Relaxed structures from a DFT study of one NO molecule in hydrogenated amorphous silicon, with 10% H (modelled as H12Si108)

They can include metastable forms, forms that only their symmetry keeps from distorting, and reference structures, such as a clean host or a free molecule. Many lattices were held, and may come from another functional. Learned potentials proposed many of the starting structures, and made any amorphous part.

A cell of the film with one added NO (12 H, 1 N, 1 O and 108 Si atoms, net moment 1 μB), relaxed in r2SCAN+rVV10:
122
Lattice="13.5731 0.2809 -0.1255 0.2768 13.2642 -0.0296 -0.1275 -0.0315 12.9481" pbc="T T T"
Si 12.747 11.516 0.015
Si 0.347 1.566 0.084
Si 2.936 10.126 0.081
H 12.337 10.093 0.143
H 11.322 1.031 0.17
Si 1.518 3.513 0.357
Si 7.297 3.381 0.457
Si 10.768 2.342 0.613
H 12.466 7.91 0.576
H 11.875 3.33 0.727
Si 8.751 8.693 1.036
Si 6.842 7.276 1.136
Si 0.279 7.326 1.162
Si 9.039 12.698 1.184
Si 3.358 2.341 1.295
Si 7.196 1.178 1.389
Si 7.626 10.764 1.352
H 11.897 5.918 1.835
Si 0.854 5.164 1.878
Si 3.113 5.792 1.886
Si 7.446 5.119 1.969
Si 2.926 11.34 2.124
Si 12.778 12.324 2.213
Si 0.169 0.789 2.375
H 11.405 9.561 2.424
Si 2.577 0.465 2.501
Si 10.399 1.942 2.846
Si 10.331 8.579 2.779
Si 10.533 12.862 2.934
Si 3.93 3.928 2.951
Si 11.166 6.397 3.039
Si 1.092 8.517 3.003
Si 5.692 8.078 3.079
Si 3.346 7.644 3.235
Si 0.917 10.802 3.3
Si 6.53 10.249 3.403
Si 9.291 5.182 3.47
Si 6.537 0.775 3.605
Si 5.978 4.585 3.717
Si 12.554 2.444 3.76
Si 4.433 11.066 3.878
Si 0.259 4.17 4.02
Si 4.317 0.112 4.156
Si 9.103 3.029 4.431
Si 8.776 12.799 4.577
Si 6.819 2.767 4.806
Si 6.349 6.622 4.817
Si 2.511 4.083 4.862
Si 12.568 6.149 4.915
Si 0.583 7.514 5.015
Si 9.558 8.922 4.982
Si 8.639 6.688 5.121
Si 2.676 6.525 5.226
Si 7.934 10.646 5.263
Si 1.181 11.093 5.644
Si 9.61 1.222 5.88
Si 11.957 1.468 5.875
Si 3.443 10.367 5.901
Si 4.423 0.676 6.411
Si 13.691 9.46 6.449
Si 11.352 9.013 6.559
Si 3.036 2.614 6.665
Si 3.552 8.112 6.694
Si 0.362 13.049 6.76
Si 5.584 7.164 6.913
Si 6.177 2.179 7.045
Si 11.62 6.706 7.023
Si 9.405 5.952 7.176
Si 6.827 10.786 7.411
Si 4.579 11.744 7.442
Si 1.367 1.542 7.799
Si 8.39 1.821 7.788
Si 11.57 2.642 7.917
Si 4.5 3.43 8.282
Si 9.555 3.824 8.262
Si 6.572 8.655 8.378
Si 10.223 9.549 8.535
Si 4.788 5.736 8.611
Si 8.699 7.707 8.573
Si 0.882 8.45 8.768
Si 13.449 12.725 8.842
Si 3.166 7.598 8.941
Si 8.617 11.302 8.862
Si -0.024 2.882 9.133
Si 12.778 7.145 9.092
Si 9.006 0.265 9.431
O 5.137 0.531 9.449
Si 3.292 11.549 9.437
Si 11.318 0.844 9.528
Si 1.676 0.216 9.659
Si 1.096 10.59 9.73
N 6.168 0.172 9.974
Si 0.265 4.976 10.12
Si 4.956 8.575 10.235
Si 6.357 5.6 10.447
Si 11.33 8.624 10.394
Si 9.758 4.564 10.507
Si 3.931 2.97 10.592
Si 8.508 6.521 10.55
Si 7.548 1.434 10.921
Si 12.518 2.253 10.976
Si 8.318 10.467 11.043
H 12.339 9.498 11.053
Si 11.977 4.531 11.233
Si 6.142 3.429 11.25
H 1.185 8.209 11.262
Si 4.385 10.545 11.31
Si 2.263 4.536 11.395
H 9.475 11.205 11.644
Si 9.297 8.377 11.71
Si 1.789 0.215 11.956
Si 5.448 7.035 12.022
Si 1.132 11.295 11.995
Si 9.004 2.948 12.074
H 11.62 12.158 12.082
Si 3.892 1.224 12.226
Si 6.436 11.199 12.255
Si 6.018 0.248 12.433
H 11.944 5.107 12.61
Si 3.323 6.264 12.58
Si 1.802 7.999 12.618
H 9.528 12.736 12.781

A cell of the film with one added NO (12 H, 1 N, 1 O and 108 Si atoms, net moment 1 μB), relaxed in r2SCAN+rVV10:
122
Lattice="13.5731 0.2809 -0.1255 0.2768 13.2642 -0.0296 -0.1275 -0.0315 12.9481" pbc="T T T"
Si 12.75 11.521 0.017
Si 0.368 1.548 0.081
Si 2.947 10.118 0.078
H 12.332 10.1 0.139
H 11.326 1.042 0.174
Si 1.534 3.498 0.351
Si 7.293 3.381 0.486
Si 10.81 2.357 0.648
H 12.479 7.905 0.57
H 11.933 3.325 0.761
Si 8.753 8.702 1.038
Si 6.846 7.282 1.139
Si 0.29 7.317 1.158
Si 9.037 12.711 1.205
Si 3.382 2.332 1.28
Si 7.626 10.775 1.343
Si 7.171 1.172 1.436
H 11.9 5.929 1.833
Si 0.864 5.153 1.873
Si 3.123 5.78 1.887
Si 7.441 5.128 1.984
Si 2.929 11.33 2.124
Si 12.782 12.324 2.216
Si 0.185 0.783 2.377
H 11.408 9.567 2.429
Si 2.594 0.457 2.492
Si 10.332 8.586 2.781
Si 10.416 1.941 2.867
Si 10.54 12.862 2.947
Si 3.935 3.914 2.955
Si 11.168 6.404 3.038
Si 1.099 8.509 3.002
Si 5.697 8.083 3.082
Si 3.354 7.634 3.235
Si 0.918 10.794 3.297
Si 6.537 10.254 3.4
Si 9.296 5.185 3.472
Si 6.546 0.772 3.649
Si 5.976 4.591 3.728
Si 12.573 2.435 3.77
Si 4.439 11.068 3.876
Si 0.264 4.166 4.02
Si 4.314 0.111 4.171
Si 9.121 3.035 4.442
Si 8.788 12.8 4.6
Si 6.834 2.779 4.81
Si 6.354 6.63 4.822
Si 2.514 4.075 4.866
Si 12.57 6.147 4.913
Si 0.589 7.508 5.016
Si 9.56 8.922 4.986
Si 8.644 6.687 5.126
Si 2.682 6.516 5.226
Si 7.938 10.647 5.266
Si 1.17 11.089 5.641
Si 9.619 1.224 5.895
Si 11.963 1.469 5.885
Si 3.426 10.349 5.88
Si 4.425 0.683 6.435
Si 13.693 9.454 6.449
Si 11.354 9.016 6.563
Si 3.029 2.612 6.68
Si 3.553 8.106 6.695
Si 0.352 13.038 6.773
Si 5.594 7.179 6.915
Si 6.185 2.195 7.032
Si 11.62 6.706 7.021
Si 9.408 5.957 7.184
Si 6.83 10.789 7.418
Si 4.561 11.705 7.427
Si 1.365 1.525 7.807
Si 8.384 1.838 7.785
Si 11.568 2.642 7.92
Si 4.513 3.446 8.271
Si 9.557 3.831 8.273
Si 6.581 8.663 8.388
Si 10.229 9.565 8.54
Si 4.804 5.748 8.61
Si 8.709 7.719 8.575
Si 0.88 8.438 8.771
Si 13.404 12.71 8.85
Si 3.175 7.605 8.946
Si 8.62 11.318 8.87
Si -0.025 2.861 9.138
Si 12.78 7.131 9.089
N 4.684 0.547 9.26
Si 8.948 0.302 9.445
Si 3.26 11.518 9.424
O 5.779 0.155 9.543
Si 11.279 0.849 9.532
Si 1.644 0.18 9.656
Si 1.059 10.573 9.738
Si 0.275 4.959 10.114
Si 4.967 8.581 10.247
Si 6.375 5.602 10.45
Si 11.339 8.624 10.393
Si 9.773 4.572 10.516
Si 3.986 2.971 10.581
Si 8.522 6.531 10.551
Si 12.518 2.231 10.981
Si 8.319 10.472 11.045
Si 7.653 1.46 11.068
H 12.356 9.487 11.055
Si 6.198 3.423 11.24
Si 11.995 4.515 11.24
H 1.196 8.195 11.258
Si 4.39 10.558 11.306
Si 2.278 4.516 11.387
H 9.471 11.225 11.642
Si 9.305 8.386 11.715
Si 1.823 0.206 11.947
Si 5.459 7.035 12.025
Si 1.138 11.289 12.001
Si 9.039 3.001 12.141
H 11.63 12.17 12.082
Si 3.94 1.212 12.207
Si 6.444 11.234 12.24
Si 6.093 0.291 12.446
H 11.965 5.093 12.617
Si 3.339 6.246 12.577
Si 1.815 7.985 12.612
H 9.528 12.755 12.802

A cell of the film with one added NO (12 H, 1 N, 1 O and 108 Si atoms, net moment 1 μB), relaxed in r2SCAN+rVV10:
122
Lattice="13.0923 -0.1068 0.4186 -0.1023 13.1515 -0.1951 0.4196 -0.1973 13.6696" pbc="T T T"
H 3.478 3.294 0.334
Si 9.193 2.639 0.426
Si 2.076 5.989 0.362
H 6.923 0.457 0.466
Si 12.292 4.693 0.597
Si 4.516 8.491 0.636
Si 8.834 10.148 0.566
Si 4.951 10.791 0.651
Si 9.52 12.299 1.127
Si 5.886 5.046 1.328
Si 11.367 2.684 1.383
Si 3.577 4.36 1.375
Si 0.161 6.324 1.707
Si 3.107 11.759 1.714
Si 11.78 12.339 1.735
Si 6.842 10.587 1.842
Si 7.863 3.859 1.896
Si 9.301 5.774 2.038
Si 7.813 7.524 1.977
Si 12.927 10.195 1.95
Si 9.672 8.931 2.346
Si 11.891 8.189 2.61
Si 4.312 7.927 2.915
Si 8.078 12.163 2.917
Si 1.465 10.791 3.127
Si 3.316 0.642 3.153
Si 6.106 6.498 3.169
Si 2.82 3.034 3.306
Si 11.685 2.558 3.718
Si 5.846 9.497 3.716
Si 0.773 5.994 3.979
Si 1.214 12.974 3.975
Si 12.135 0.232 4.057
Si 7.79 2.94 4.085
Si 9.271 10.527 4.08
Si 0.601 3.627 4.224
Si 10.02 5.992 4.354
Si 7.362 0.665 4.505
Si 2.742 7.349 4.559
Si 5.044 0.141 4.818
Si 11.976 7.284 4.795
Si 9.917 3.709 4.873
Si 1.594 9.345 4.992
Si 7.715 9.173 5.173
Si 4.913 11.021 5.269
Si 10.636 12.049 5.26
Si 3.828 3.324 5.416
Si 6.192 3.822 5.545
Si 6.357 6.112 5.458
Si 8.503 7.096 5.879
Si 1.98 12.807 6.158
Si 8.785 0.053 6.296
Si 4.304 6.854 6.41
Si 2.874 10.672 6.379
Si 3.888 1.216 6.531
Si 12.658 8.755 6.52
Si 6.419 10.17 6.833
Si 12.917 3.352 6.944
Si 11.628 10.874 7.046
Si 10.549 3.534 7.105
Si 3.131 4.887 7.054
Si 8.965 1.912 7.711
Si 6.948 3.232 7.688
Si 7.907 11.681 7.698
Si 0.881 5.228 7.771
Si 13.215 12.455 7.895
Si 5.438 8.346 7.992
Si 9.218 7.902 8.117
Si 9.663 10.26 8.265
Si 13.055 1.568 8.448
Si 5.161 1.908 8.391
Si 13.01 7.258 8.392
Si 2.456 10.174 8.686
H 4.521 6.221 8.812
Si 3.615 3.546 8.93
H 7.488 12.517 8.852
Si 10.28 4.7 9.149
Si 7.237 7.256 9.236
H 5.309 12.05 9.353
H 5.479 0.934 9.464
Si 1.643 2.438 9.476
Si 6.803 4.934 9.471
Si 10.912 6.906 9.472
Si 1.057 11.875 9.478
Si 1.342 8.271 9.608
Si 4.298 9.287 9.758
Si 9.19 1.581 9.995
Si 0.746 4.502 10.145
Si 4.498 5.409 10.087
Si 11.531 1.556 10.218
H 7.094 10.807 10.444
Si 5.622 11.047 10.406
H 3.686 0.322 10.487
Si 10.004 10.765 10.52
Si 8.562 3.871 10.566
Si 2.227 0.565 10.696
Si 11.622 3.755 10.829
Si 3.319 7.428 10.814
Si 12.285 11.049 11.102
Si 9.392 -0.225 11.509
Si 7.329 7.887 11.596
H 6.268 8.934 11.763
Si 13.055 8.959 11.839
Si 11.119 7.54 11.899
Si 11.717 0.036 12.049
O 5.421 2.597 11.967
Si 9.338 9.059 12.054
N 6.513 2.782 12.357
Si 9.916 4.064 12.442
Si 1.475 4.463 12.398
Si 4.834 11.795 12.435
H 2.116 3.115 12.472
H 5.253 0.077 12.898
Si 1.928 0.546 12.982
Si 3.04 7.829 13.1
Si 1.406 9.534 13.226
Si 2.613 11.56 13.188
Si 8.754 0.333 13.642
Si 10.883 5.805 13.603
H 2.925 1.374 13.721
Si 6.805 6.902 13.761
Si 12.812 0.647 14.024

A cell of the film with one added NO (12 H, 1 N, 1 O and 108 Si atoms, net moment 1 μB), relaxed in r2SCAN+rVV10:
122
Lattice="13.0923 -0.1068 0.4186 -0.1023 13.1515 -0.1951 0.4196 -0.1973 13.6696" pbc="T T T"
H 2.513 1.564 0.062
H 3.49 3.291 0.339
Si 9.2 2.642 0.428
Si 2.084 5.984 0.367
H 6.927 0.47 0.45
Si 12.29 4.701 0.599
Si 4.522 8.491 0.64
Si 8.841 10.151 0.568
Si 4.957 10.791 0.652
Si 9.523 12.303 1.13
Si 5.893 5.051 1.346
Si 11.376 2.687 1.382
Si 3.588 4.362 1.382
Si 0.167 6.325 1.71
Si 3.113 11.759 1.717
Si 11.785 12.342 1.735
Si 6.847 10.59 1.843
Si 7.87 3.862 1.899
Si 9.305 5.777 2.041
Si 7.819 7.529 1.985
Si 12.931 10.197 1.953
Si 9.679 8.934 2.348
Si 11.897 8.191 2.614
Si 4.32 7.934 2.92
Si 8.082 12.167 2.919
Si 1.471 10.791 3.129
Si 3.324 0.642 3.158
Si 6.112 6.503 3.175
Si 2.827 3.035 3.311
Si 11.692 2.56 3.718
Si 5.85 9.505 3.721
Si 0.779 5.995 3.982
Si 1.221 12.975 3.977
Si 12.142 0.234 4.058
Si 7.8 2.942 4.086
Si 9.277 10.53 4.081
Si 0.608 3.627 4.225
Si 10.027 5.995 4.356
Si 7.369 0.668 4.508
Si 2.75 7.35 4.561
Si 5.052 0.144 4.823
Si 11.982 7.285 4.799
Si 9.925 3.712 4.874
Si 1.601 9.345 4.994
Si 7.72 9.176 5.176
Si 4.921 11.026 5.275
Si 10.644 12.049 5.261
Si 3.838 3.326 5.422
Si 6.201 3.824 5.547
Si 6.365 6.115 5.462
Si 8.511 7.099 5.88
Si 1.986 12.806 6.16
Si 8.794 0.054 6.297
Si 4.312 6.859 6.412
Si 2.882 10.672 6.383
Si 3.892 1.217 6.534
Si 12.667 8.754 6.525
Si 6.427 10.173 6.838
Si 12.929 3.351 6.946
Si 11.635 10.874 7.048
Si 10.563 3.535 7.104
Si 3.147 4.89 7.061
Si 8.977 1.914 7.708
Si 6.958 3.233 7.686
Si 7.916 11.683 7.7
Si 0.893 5.225 7.78
Si 13.222 12.454 7.897
Si 5.446 8.347 7.996
Si 9.226 7.903 8.118
Si 9.67 10.261 8.266
Si 5.174 1.905 8.39
Si 13.023 7.258 8.397
Si 13.07 1.569 8.451
Si 2.465 10.174 8.69
H 4.529 6.234 8.812
Si 3.628 3.542 8.942
H 7.499 12.52 8.855
Si 10.297 4.705 9.148
Si 7.246 7.255 9.239
H 5.318 12.049 9.354
H 5.496 0.927 9.459
Si 1.656 2.435 9.483
Si 6.811 4.932 9.471
Si 10.923 6.91 9.473
Si 1.063 11.874 9.48
Si 1.352 8.27 9.614
Si 4.307 9.287 9.763
Si 9.202 1.584 9.99
Si 4.509 5.415 10.085
Si 11.543 1.557 10.216
Si 0.758 4.496 10.153
Si 5.631 11.048 10.41
H 3.694 0.305 10.481
Si 8.583 3.872 10.548
H 7.102 10.809 10.451
Si 10.011 10.766 10.521
Si 2.239 0.559 10.699
Si 11.631 3.755 10.831
Si 3.328 7.427 10.82
Si 12.292 11.048 11.104
Si 9.403 -0.221 11.506
Si 7.336 7.885 11.601
H 6.274 8.931 11.765
Si 13.062 8.958 11.842
N 4.948 2.773 11.9
Si 11.124 7.543 11.9
Si 11.728 0.037 12.047
O 6.069 2.502 12.111
Si 9.344 9.061 12.056
Si 9.918 4.064 12.441
Si 1.477 4.458 12.409
Si 4.836 11.795 12.436
H 2.089 3.098 12.5
H 5.25 0.078 12.901
Si 1.937 0.544 12.985
Si 3.045 7.825 13.105
Si 1.411 9.531 13.231
Si 2.617 11.556 13.191
Si 8.763 0.336 13.638
Si 10.88 5.809 13.603
Si 6.812 6.902 13.768
Si 12.82 0.648 14.024

A cell of the film with one added NO (12 H, 1 N, 1 O and 108 Si atoms, net moment 1 μB), relaxed in r2SCAN+rVV10:
122
Lattice="13.0923 -0.1068 0.4186 -0.1023 13.1515 -0.1951 0.4196 -0.1973 13.6696" pbc="T T T"
Si 6.387 7.12 0.099
H 6.978 0.408 0.295
H 3.502 3.321 0.319
Si 9.199 2.651 0.428
Si 2.077 5.997 0.366
Si 12.291 4.705 0.594
Si 4.517 8.512 0.637
Si 8.828 10.151 0.563
Si 4.945 10.818 0.642
N 5.754 1.748 0.747
Si 9.536 12.291 1.127
Si 5.893 5.075 1.34
Si 11.375 2.693 1.381
Si 3.587 4.378 1.371
Si 0.159 6.332 1.706
Si 3.1 11.772 1.715
Si 11.791 12.341 1.741
Si 6.835 10.606 1.834
O 5.528 1.637 1.905
Si 7.876 3.89 1.895
Si 9.311 5.792 2.039
Si 7.818 7.541 1.984
Si 12.929 10.196 1.956
Si 9.672 8.946 2.349
Si 11.887 8.196 2.615
Si 4.311 7.948 2.915
Si 8.068 12.189 2.902
Si 1.464 10.797 3.132
Si 3.267 0.634 3.179
Si 6.108 6.521 3.17
Si 2.811 3.034 3.303
Si 11.683 2.567 3.717
Si 5.834 9.524 3.716
Si 0.769 5.999 3.978
Si 1.18 12.97 3.995
Si 12.117 0.238 4.062
Si 7.788 2.952 4.078
Si 9.258 10.547 4.071
Si 0.601 3.631 4.221
Si 10.021 6.004 4.354
Si 7.344 0.678 4.502
Si 2.741 7.351 4.555
Si 5.024 0.143 4.827
Si 11.975 7.29 4.798
Si 9.913 3.721 4.869
Si 1.593 9.345 4.991
Si 7.706 9.187 5.165
Si 4.909 11.031 5.283
Si 10.619 12.058 5.261
Si 3.822 3.324 5.414
Si 6.187 3.827 5.541
Si 6.354 6.118 5.454
Si 8.498 7.109 5.87
Si 1.969 12.806 6.169
Si 8.769 0.055 6.292
Si 4.301 6.853 6.404
Si 2.868 10.672 6.382
Si 3.876 1.219 6.54
Si 12.658 8.759 6.521
Si 6.415 10.169 6.838
Si 12.917 3.35 6.943
Si 11.622 10.877 7.038
Si 10.553 3.542 7.097
Si 3.129 4.889 7.051
Si 8.968 1.921 7.691
Si 6.944 3.233 7.683
Si 7.902 11.682 7.699
Si 0.879 5.228 7.77
Si 13.206 12.45 7.905
Si 5.436 8.335 7.985
Si 9.21 7.899 8.112
Si 9.658 10.256 8.251
Si 13.059 1.567 8.445
Si 5.16 1.909 8.393
Si 13.007 7.26 8.392
Si 2.453 10.17 8.687
H 4.521 6.214 8.816
Si 3.614 3.547 8.926
H 7.488 12.515 8.857
Si 10.279 4.703 9.148
Si 7.232 7.248 9.239
H 5.303 12.032 9.335
H 5.479 0.945 9.476
Si 1.643 2.438 9.474
Si 6.793 4.924 9.48
Si 10.907 6.911 9.469
Si 1.058 11.871 9.483
Si 1.339 8.268 9.61
Si 4.296 9.271 9.747
Si 9.201 1.596 9.97
Si 0.75 4.503 10.146
Si 4.49 5.407 10.094
Si 11.541 1.567 10.219
H 7.092 10.797 10.43
Si 5.619 11.027 10.385
H 3.681 0.315 10.475
Si 10.023 10.748 10.502
Si 8.568 3.868 10.556
Si 2.225 0.565 10.694
Si 11.624 3.766 10.832
Si 3.315 7.426 10.816
Si 12.291 11.041 11.108
Si 9.425 -0.23 11.435
Si 7.325 7.892 11.596
H 6.265 8.941 11.758
Si 13.054 8.95 11.844
Si 11.113 7.544 11.896
Si 11.748 0.039 12.044
Si 9.334 9.064 12.049
Si 9.914 4.072 12.442
Si 1.476 4.472 12.4
Si 4.818 11.78 12.401
H 2.112 3.122 12.477
H 5.217 0.074 12.806
Si 1.938 0.545 12.983
Si 3.042 7.836 13.101
Si 1.401 9.532 13.23
Si 2.608 11.552 13.184
Si 8.859 0.322 13.574
Si 10.88 5.816 13.601
H 2.942 1.369 13.719
Si 12.823 0.651 14.031

A cell of the film with one added NO (12 H, 1 N, 1 O and 108 Si atoms, net moment 1 μB), relaxed in r2SCAN+rVV10:
122
Lattice="13.0923 -0.1068 0.4186 -0.1023 13.1515 -0.1951 0.4196 -0.1973 13.6696" pbc="T T T"
H 6.956 0.38 0.386
Si 9.186 2.635 0.421
H 3.414 3.368 0.35
Si 2.057 6.035 0.359
Si 12.293 4.693 0.59
Si 4.529 8.504 0.629
Si 8.843 10.149 0.556
Si 4.972 10.806 0.634
O 5.102 1.682 0.988
Si 9.533 12.296 1.119
Si 5.876 5.062 1.331
Si 11.366 2.684 1.372
Si 3.55 4.429 1.391
Si 0.143 6.335 1.7
Si 3.133 11.731 1.749
Si 11.787 12.341 1.722
Si 6.854 10.593 1.833
Si 7.852 3.867 1.883
Si 12.929 10.199 1.937
Si 9.3 5.771 2.027
Si 7.821 7.531 1.976
N 4.896 1.709 2.176
Si 9.674 8.938 2.341
Si 11.888 8.198 2.604
Si 4.321 7.942 2.908
Si 8.088 12.172 2.908
Si 3.476 0.642 3.132
Si 1.455 10.802 3.122
Si 6.113 6.507 3.161
Si 2.81 3.087 3.337
Si 11.679 2.56 3.708
Si 5.855 9.507 3.71
Si 1.226 13.014 3.905
Si 12.131 0.234 4.043
Si 0.772 6.001 3.968
Si 7.79 2.945 4.07
Si 9.277 10.534 4.073
Si 0.583 3.632 4.228
Si 10.023 5.994 4.341
Si 7.384 0.671 4.505
Si 2.745 7.355 4.544
Si 11.975 7.292 4.787
Si 5.093 0.122 4.879
Si 9.915 3.713 4.863
Si 1.593 9.35 4.978
Si 7.724 9.173 5.163
Si 4.937 11.006 5.288
Si 10.648 12.045 5.253
Si 3.854 3.313 5.429
Si 6.363 6.112 5.448
Si 6.206 3.823 5.545
Si 8.511 7.096 5.868
Si 2 12.816 6.105
Si 8.806 0.05 6.289
Si 4.309 6.852 6.394
Si 2.882 10.674 6.358
Si 12.663 8.756 6.514
Si 3.902 1.215 6.552
Si 6.44 10.149 6.842
Si 12.912 3.36 6.943
Si 11.64 10.877 7.037
Si 10.55 3.542 7.096
Si 3.141 4.888 7.057
Si 0.145 12.571 7.439
Si 8.979 1.911 7.697
Si 6.957 3.225 7.685
Si 7.917 11.68 7.689
Si 0.888 5.23 7.765
Si 5.453 8.322 7.982
Si 9.224 7.899 8.108
Si 9.674 10.26 8.253
Si 13.077 1.574 8.432
Si 5.172 1.911 8.41
Si 13.017 7.26 8.385
Si 2.472 10.175 8.664
H 4.533 6.208 8.811
H 7.496 12.517 8.843
Si 3.624 3.549 8.937
Si 10.281 4.706 9.143
Si 7.247 7.241 9.236
H 5.313 12.033 9.338
H 5.495 0.951 9.494
Si 1.652 2.441 9.474
Si 6.808 4.917 9.478
Si 10.919 6.91 9.466
Si 1.08 11.882 9.451
Si 1.351 8.277 9.595
Si 4.307 9.27 9.733
Si 9.216 1.577 9.976
Si 0.752 4.504 10.14
Si 4.503 5.41 10.096
Si 11.556 1.56 10.198
H 7.101 10.793 10.425
Si 5.627 11.021 10.383
H 3.693 0.324 10.476
Si 10.022 10.758 10.507
Si 8.579 3.855 10.55
Si 2.236 0.566 10.695
Si 11.628 3.756 10.819
Si 3.321 7.432 10.809
Si 12.305 11.054 11.073
Si 9.432 -0.229 11.48
Si 7.337 7.886 11.593
H 6.278 8.936 11.753
Si 13.07 8.97 11.826
Si 11.131 7.545 11.891
Si 11.753 0.041 12.023
Si 9.348 9.059 12.044
Si 9.921 4.057 12.436
Si 1.481 4.488 12.393
Si 4.844 11.789 12.403
H 2.146 3.152 12.461
H 5.276 0.077 12.776
Si 1.949 0.563 12.989
Si 3.046 7.86 13.091
Si 1.419 9.565 13.214
Si 2.638 11.583 13.213
Si 8.79 0.314 13.608
Si 10.884 5.806 13.594
H 2.941 1.406 13.723
Si 6.813 6.908 13.761
Si 12.825 0.651 14.014

A cell of the film with one added NO (12 H, 1 N, 1 O and 108 Si atoms, net moment 1 μB), relaxed in r2SCAN+rVV10:
122
Lattice="13.5812 -0.2064 0.2481 -0.2071 13.0532 -0.1402 0.2477 -0.1381 13.3765" pbc="T T T"
Si 1.187 11.134 0.08
Si 12.269 0.33 0.35
Si 8.398 11.313 0.63
Si 2.164 7.141 0.68
Si 4.774 9.827 0.871
H 5.736 4.208 1.018
H 10.419 5.156 1.014
H 2.171 3.411 1.087
Si 3.272 11.654 1.123
Si 4.063 0.873 1.259
Si 10.454 12.126 1.415
Si 0.078 1.054 1.903
Si 8.18 2.102 1.861
Si 2.161 2.172 1.925
Si 7.669 8.278 2.02
Si 3.867 8.008 2.092
Si 11.75 8.545 2.052
Si 6.735 10.514 2.064
Si 0.224 11.806 2.13
Si 0.352 7.569 2.298
Si 5.967 4.673 2.418
Si 10.106 5.248 2.476
Si 5.984 1.275 2.639
Si 11.72 10.767 2.839
Si 9.886 0.793 2.876
Si 5.814 6.931 2.859
Si 9.81 7.535 2.933
Si 8.165 4.119 3.087
Si 2.173 11.14 3.141
Si 11.974 1.821 3.523
Si 2.126 8.798 3.462
Si 6.269 12.279 3.557
Si 11.817 4.17 3.764
Si 4.979 3.114 3.865
Si 0.067 5.849 3.881
Si 2.666 3 4.059
Si 8.409 12.64 4.334
Si 2.324 5.321 4.435
Si 9.567 8.297 5.112
Si 11.499 11.513 5.056
Si 2.735 12.186 5.109
Si 5.898 6.49 5.201
Si 9.294 10.66 5.342
Si 8.573 4.484 5.463
Si 5.036 11.864 5.489
Si 12.082 0.771 5.615
Si 2.345 1.356 5.728
Si 10.742 3.921 5.843
Si 2.514 8.616 5.788
Si 5.427 4.199 5.929
Si 8.053 6.687 6.087
Si 12.919 6.673 6.128
Si 8.343 0.932 6.351
Si 11.525 8.452 6.437
Si 4.664 7.939 6.532
Si 12.863 10.425 6.534
Si 1.677 10.698 6.536
Si 5.715 9.955 6.644
Si 0.268 1.586 6.781
Si 10.419 1.851 6.822
Si 7.266 3.017 6.763
Si 2.03 5.252 6.796
Si 1.167 7.396 7.191
Si 7.938 10.292 7.252
Si 12.03 4.979 7.406
Si 0.341 3.847 7.55
Si 3.491 1.254 7.75
Si 5.019 12.805 7.658
Si 4.088 4.838 7.787
Si 8.143 12.448 7.981
Si 7.573 6.595 8.424
Si 12.188 11.497 8.509
Si 5.156 6.765 8.624
Si 4.676 10.681 8.636
Si 10.83 8.204 8.659
Si 2.34 10.775 8.802
Si 8.542 8.681 8.895
Si 7.168 2.641 9.099
Si 4.095 2.97 9.147
Si 10.148 12.53 9.073
Si 13.636 0.347 9.165
Si 10.471 1.865 9.212
Si 0.98 8.792 9.162
Si 11.192 6.009 9.327
Si 6.753 0.41 9.384
Si 2.269 0.149 9.452
H 5.727 3.235 9.569
Si 12.378 9.528 9.742
Si 0.278 3.995 9.885
Si 9.044 5.448 10.02
Si 12.435 1.983 10.431
Si 8.874 3.138 10.576
H 0.372 12.459 10.746
Si 5.732 10.481 10.761
Si 3.193 1.803 10.998
Si 12.832 5.719 10.992
Si 4.704 6.895 11.029
Si 8.02 9.638 10.954
Si 9.655 11.401 11.037
Si 1.079 7.436 11.055
H 8.896 6.335 11.212
Si 6.15 12.703 11.4
H 5.949 6.207 11.508
Si 1.878 3.674 11.555
Si 11.663 10.286 11.796
Si 2.726 5.894 11.893
Si 4.416 9.041 12.054
H 12.249 5.273 12.291
Si 13.431 11.724 12.284
Si 8.303 12.785 12.34
Si 4.935 1.271 12.462
H 5.772 2.514 12.488
H 11.371 7.267 12.522
Si 11.555 1.988 12.65
N 7.481 4.714 12.632
H 0.953 3.465 12.712
Si 2.049 8.881 12.679
Si 9.175 1.973 12.811
Si 11.07 8.544 13.227
Si 8.719 8.929 13.182
H 12.048 3.246 13.285
O 8.056 5.439 13.351
